Relaxed crystal structures

V (Im-3m), relaxed in PBEsol:
{"group": "Im-3m", "cell": {"a": 2.959}, "sites": [["V", "2a", 0, 0, 0]]}
